Relaxed surfaces of Hf2CuCo (Fm-3m)

Miller indices refer to the conventional cell with roughly a = 6.4 Å. A slab's termination, or an adsorbate's site, needn't be the most stable one. Unless it was free, the lattice is the bulk crystal's, which may come from another functional.

A (110) slab (5 Co, 5 Cu and 10 Hf atoms, net moment 0.4 μB), relaxed in r2SCAN:
20
Lattice="4.5216 0 0 0 6.3945 0 0 0 24.0432" pbc="T T F"
Hf 2.261 1.646 7.477
Hf 2.261 4.748 7.477
Cu 0 0 7.651
Co 0 3.197 7.803
Co 2.261 0 9.666
Cu 2.261 3.197 9.707
Hf 0 1.609 9.774
Hf 0 4.785 9.774
Cu 0 0 12.022
Hf 2.261 1.6 12.022
Co 0 3.197 12.022
Hf 2.261 4.794 12.022
Hf 0 1.609 14.269
Cu 2.261 3.197 14.337
Hf 0 4.785 14.269
Co 2.261 0 14.377
Co 0 3.197 16.24
Cu 0 0 16.392
Hf 2.261 1.646 16.567
Hf 2.261 4.748 16.567

A (211) slab (8 Co, 8 Cu and 16 Hf atoms, net moment 0.3 μB), relaxed in r2SCAN:
32
Lattice="4.5216 0 0 0 11.0756 0 0 0 24.1369" pbc="T T F"
Hf 0 10.093 7.607
Hf 0 4.612 7.731
Cu 0 7.385 7.674
Co 0 1.655 7.878
Cu 2.261 3.591 8.654
Hf 2.261 6.479 8.739
Hf 2.261 0.867 8.767
Co 2.261 9.278 8.919
Hf 0 2.717 10.125
Hf 0 8.276 10.142
Cu 0 11.025 10.109
Co 0 5.543 10.154
Hf 2.261 4.592 11.338
Co 2.261 1.783 11.399
Cu 2.261 7.272 11.373
Hf 2.261 10.132 11.427
Hf 0 0.943 12.71
Co 0 9.293 12.738
Cu 0 3.803 12.764
Hf 0 6.483 12.799
Cu 2.261 0.05 14.028
Hf 2.261 2.799 13.995
Co 2.261 5.532 13.982
Hf 2.261 8.359 14.012
Co 0 1.798 15.218
Hf 0 4.596 15.397
Hf 0 10.209 15.37
Cu 0 7.485 15.483
Co 2.261 9.421 16.259
Hf 2.261 6.463 16.406
Hf 2.261 0.983 16.53
Cu 2.261 3.691 16.463

A (531) slab (10 Co, 10 Cu and 20 Hf atoms, net moment 3.8 μB), relaxed in r2SCAN with the first 16 atoms held:
40
Lattice="7.8317 0 0 -1.3053 7.7221 0 0 0 25.5385" pbc="T T F"
Hf 3.916 7.281 10.743
Cu 3.916 1.986 11.013
Hf 2.611 4.413 11.283
Co 1.305 6.84 11.553
Hf 1.305 1.544 11.823
Cu 0 3.971 12.094
Hf 6.526 6.398 12.364
Co 6.526 1.103 12.634
Hf 5.221 3.53 12.904
Cu 3.916 5.957 13.175
Hf 3.916 0.662 13.445
Co 2.611 3.089 13.715
Hf 1.305 5.516 13.985
Cu 1.305 0.221 14.255
Hf 0 2.648 14.526
Co 6.526 5.075 14.796
Hf -0.059 1.596 7.726
Cu 6.27 3.781 7.99
Hf 5.128 6.288 8.081
Co 5.39 0.954 8.603
Hf 3.774 3.261 8.565
Cu 2.673 5.722 8.968
Hf 2.68 0.43 9.081
Co 1.337 2.739 9.539
Hf 0.036 5.231 9.552
Cu -1.21 7.648 9.826
Hf 6.512 2.434 10.285
Co 5.19 4.895 10.368
Hf 5.217 7.491 15.019
Cu 5.18 2.232 15.315
Hf 3.894 4.642 15.686
Co 2.567 7.164 15.744
Hf 2.567 1.78 16.224
Cu 1.269 4.235 16.327
Co -0.145 1.246 16.631
Hf 0.073 6.674 16.69
Hf 6.574 3.63 17.2
Cu 5.381 6.138 17.305
Hf 5.233 0.794 17.601
Co 4.191 3.105 17.701

A (331) slab (14 Co, 14 Cu and 28 Hf atoms, net moment 2.8 μB), relaxed in r2SCAN with the first 22 atoms held:
56
Lattice="9.0432 0 0 2.2608 9.8546 0 0 0 25.269" pbc="T T F"
Hf 2.261 5.705 10.801
Hf 6.782 5.705 10.801
Co 4.522 4.149 11.168
Co 9.043 4.149 11.168
Hf 2.261 2.593 11.534
Hf 6.782 2.593 11.534
Cu 4.522 1.037 11.901
Cu 9.043 1.037 11.901
Hf 4.522 9.336 12.268
Hf 9.043 9.336 12.268
Co 2.261 7.78 12.635
Co 6.782 7.78 12.635
Hf 4.522 6.224 13.001
Hf 9.043 6.224 13.001
Cu 2.261 4.668 13.368
Cu 6.782 4.668 13.368
Hf 4.522 3.112 13.735
Hf 9.043 3.112 13.735
Co 2.261 1.556 14.102
Co 6.782 1.556 14.102
Hf 0 0 14.468
Hf 4.522 0 14.468
Cu 2.265 9.658 7.754
Hf 4.598 8.286 7.994
Hf 8.97 8.291 7.997
Co 2.266 6.871 8.503
Hf 4.525 5.244 8.572
Hf 9.038 5.253 8.571
Co 6.781 6.828 8.575
Cu 2.27 3.665 9.104
Cu 6.771 3.678 9.107
Hf 4.526 2.027 9.296
Hf 9.038 2.084 9.288
Co 2.266 0.506 9.795
Co 6.778 0.5 9.804
Hf 2.263 8.843 10.111
Hf 6.783 8.861 10.098
Cu 4.517 7.221 10.409
Cu 9.049 7.222 10.412
Cu 4.526 8.339 14.86
Cu 9.037 8.338 14.857
Hf 2.261 6.699 15.171
Hf 6.781 6.716 15.158
Co 4.517 5.199 15.474
Co 9.047 5.205 15.466
Hf 6.787 3.621 15.981
Hf 2.256 3.678 15.973
Cu 4.513 2.04 16.165
Cu 9.055 2.027 16.162
Hf 2.258 0.462 16.697
Hf 6.787 0.452 16.698
Co 2.262 8.732 16.694
Co 6.777 8.689 16.766
Hf 4.445 7.273 17.275
Hf 9.117 7.269 17.272
Cu 6.779 5.902 17.515

A (531) slab (10 Co, 10 Cu and 20 Hf atoms, net moment 2.1 μB), relaxed in r2SCAN with the first 16 atoms held:
40
Lattice="7.8317 0 0 -1.3053 7.7221 0 0 0 25.5385" pbc="T T F"
Cu 3.916 5.957 10.743
Hf 3.916 0.662 11.013
Co 2.611 3.089 11.283
Hf 1.305 5.516 11.553
Cu 1.305 0.221 11.823
Hf 0 2.648 12.094
Co 6.526 5.075 12.364
Hf 5.221 7.501 12.634
Cu 5.221 2.206 12.904
Hf 3.916 4.633 13.175
Co 2.611 7.06 13.445
Hf 2.611 1.765 13.715
Cu 1.305 4.192 13.985
Hf 0 6.619 14.255
Co 0 1.324 14.526
Hf 6.526 3.751 14.796
Cu 7.674 0.032 7.594
Hf 6.522 2.454 7.951
Co 5.042 4.903 8.372
Hf 3.864 7.267 8.351
Cu 3.993 2.055 8.724
Hf 2.564 4.466 8.855
Hf 1.355 1.462 9.317
Co 1.43 6.843 9.389
Cu 0.047 3.881 9.696
Hf 6.579 6.363 9.847
Co 6.531 1.135 10.18
Hf 5.207 3.587 10.512
Cu 5.203 6.121 15.087
Hf 5.25 0.811 15.284
Co 3.873 3.298 15.715
Hf 2.541 5.761 16.014
Cu 2.585 0.519 16.093
Co -0.176 5.27 16.395
Hf 1.27 2.945 16.458
Hf -1.244 7.657 16.952
Cu 6.481 2.348 17.077
Hf 5.23 4.848 17.445
Co 4.124 7.298 17.351
Hf 3.986 1.827 17.855

A (210) slab (16 Co, 16 Cu and 32 Hf atoms, net moment 4.5 μB), relaxed in r2SCAN with the first 20 atoms held:
64
Lattice="6.3945 0 0 0 14.2986 0 0 0 26.4389" pbc="T T F"
Hf 1.599 3.575 11.79
Hf 4.796 3.575 11.79
Hf 1.599 10.724 11.79
Hf 4.796 10.724 11.79
Cu 0 1.43 12.505
Co 3.197 1.43 12.505
Co 0 8.579 12.505
Cu 3.197 8.579 12.505
Hf 1.599 6.434 13.219
Hf 4.796 6.434 13.219
Hf 1.599 13.584 13.219
Hf 4.796 13.584 13.219
Co 0 4.29 13.934
Cu 3.197 4.29 13.934
Cu 0 11.439 13.934
Co 3.197 11.439 13.934
Hf 1.599 2.145 14.649
Hf 4.796 2.145 14.649
Hf 1.599 9.294 14.649
Hf 4.796 9.294 14.649
Hf 1.627 1.87 7.671
Hf 4.767 1.87 7.671
Cu 3.197 7.085 8.287
Cu 0 14.203 8.411
Co 0 6.989 8.468
Co 3.197 0.064 8.57
Hf 1.659 12.093 8.885
Hf 4.735 12.093 8.885
Hf 1.564 4.986 8.956
Hf 4.83 4.986 8.956
Co 0 2.787 9.551
Cu 3.197 2.881 9.608
Cu 0 10.086 9.734
Co 3.197 10.164 9.874
Hf 1.608 7.926 10.266
Hf 4.786 7.926 10.266
Hf 1.614 0.666 10.44
Hf 4.781 0.666 10.44
Co 0 12.798 10.956
Cu 3.197 12.792 11.008
Co 3.197 5.682 11.084
Cu 0 5.815 11.099
Cu 3.197 14.203 15.34
Co 0 0.037 15.355
Cu 0 7.226 15.431
Co 3.197 7.22 15.483
Hf 1.583 5.054 15.999
Hf 4.811 5.054 15.999
Hf 1.589 12.092 16.173
Hf 4.806 12.092 16.173
Co 0 9.854 16.565
Cu 3.197 9.932 16.705
Cu 0 2.838 16.831
Co 3.197 2.933 16.888
Hf 1.633 0.734 17.483
Hf 4.762 0.734 17.483
Hf 1.538 7.925 17.554
Hf 4.857 7.925 17.554
Co 0 5.655 17.869
Cu 3.197 5.815 18.028
Co 3.197 13.029 17.971
Cu 0 12.933 18.152
Hf 1.57 3.849 18.768
Hf 4.824 3.849 18.768

A (331) slab (7 Co, 7 Cu and 14 Hf atoms, net moment 2.2 μB), relaxed in r2SCAN with the first 10 atoms held:
28
Lattice="4.5216 0 0 2.2608 9.8546 0 0 0 24.9023" pbc="T T F"
Co 2.261 0.519 10.801
Hf 2.261 8.817 11.168
Cu 4.522 7.261 11.534
Hf 2.261 5.705 11.901
Co 4.522 4.149 12.268
Hf 2.261 2.593 12.635
Cu 4.522 1.037 13.001
Hf 4.522 9.336 13.368
Co 2.261 7.78 13.735
Hf 4.522 6.224 14.102
Hf 2.261 4.678 7.682
Hf 2.261 1.641 8.235
Co 4.522 3.241 8.205
Cu 4.522 0.062 8.755
Hf 4.522 8.274 8.93
Co 2.261 6.735 9.472
Hf 4.522 5.26 9.702
Cu 2.261 3.615 10.078
Hf 4.522 2.116 10.462
Cu 2.261 4.704 14.515
Hf 4.521 3.09 14.793
Co 2.261 1.563 15.19
Hf 2.261 9.834 15.592
Cu 4.522 8.246 15.808
Hf 2.261 6.694 16.344
Co 4.522 5.121 16.39
Hf 2.261 3.713 16.974
Cu 4.521 2.22 17.124

A (210) slab (8 Co, 8 Cu and 16 Hf atoms, net moment 3.6 μB), relaxed in r2SCAN with the first 12 atoms held:
32
Lattice="6.3945 0 0 -3.1973 7.1493 0 0 0 25.724" pbc="T T F"
Cu 0 5.719 11.075
Co 3.197 5.719 11.075
Hf -1.599 3.575 11.79
Hf 1.599 3.575 11.79
Cu 0 1.43 12.505
Co 3.197 1.43 12.505
Hf -1.599 6.434 13.219
Hf 1.599 6.434 13.219
Co 0 4.29 13.934
Cu 3.197 4.29 13.934
Hf 1.599 2.145 14.649
Hf 4.796 2.145 14.649
Hf 1.619 1.932 7.644
Hf 4.776 1.932 7.644
Cu 0 0.005 8.418
Co 3.197 0.168 8.575
Hf -1.556 5.073 8.881
Hf 1.556 5.073 8.881
Co 0 2.889 9.546
Cu 3.197 3.005 9.536
Hf 1.622 0.741 10.441
Hf 4.773 0.741 10.441
Co 0 0.03 15.366
Cu 0 7.127 15.359
Hf -1.609 4.993 16.152
Hf 1.609 4.993 16.152
Co 3.197 2.764 16.541
Cu 0 2.852 16.691
Hf 1.646 0.782 17.475
Hf 4.749 0.782 17.475
Co 0 5.948 17.939
Cu 3.197 5.874 18.123

A (221) slab (10 Co, 10 Cu and 20 Hf atoms, net moment 2.9 μB), relaxed in r2SCAN with the first 14 atoms held:
40
Lattice="4.5216 0 0 0 13.5648 0 0 0 25.6575" pbc="T T F"
Co 2.261 0.754 11.23
Cu 0 7.536 11.23
Hf 2.261 6.029 11.763
Hf 0 12.811 11.763
Co 0 4.522 12.296
Cu 2.261 11.304 12.296
Hf 2.261 3.014 12.829
Hf 0 9.797 12.829
Cu 0 1.507 13.362
Co 2.261 8.29 13.362
Hf 2.261 0 13.895
Hf 0 6.782 13.895
Cu 2.261 5.275 14.427
Co 0 12.058 14.427
Hf 2.261 4.567 7.677
Co 0 3.172 8.343
Cu 2.261 9.677 8.305
Hf 2.261 1.616 8.539
Hf 0 8.199 8.584
Cu 0 0.092 9.234
Co 2.261 6.768 9.229
Hf 0 5.319 9.636
Hf 2.261 12.077 9.597
Cu 2.261 3.745 10.182
Co 0 10.523 10.151
Hf 0 2.291 10.716
Hf 2.261 9.055 10.704
Hf 2.261 10.521 14.942
Hf 0 3.756 14.954
Co 2.261 2.288 15.507
Cu 0 9.066 15.476
Hf 2.261 7.492 16.021
Hf 0 0.734 16.061
Co 0 6.043 16.429
Cu 2.261 12.72 16.424
Hf 2.261 4.613 17.073
Hf 0 11.195 17.119
Co 2.261 9.64 17.315
Cu 0 3.135 17.353
Hf 0 8.245 17.981
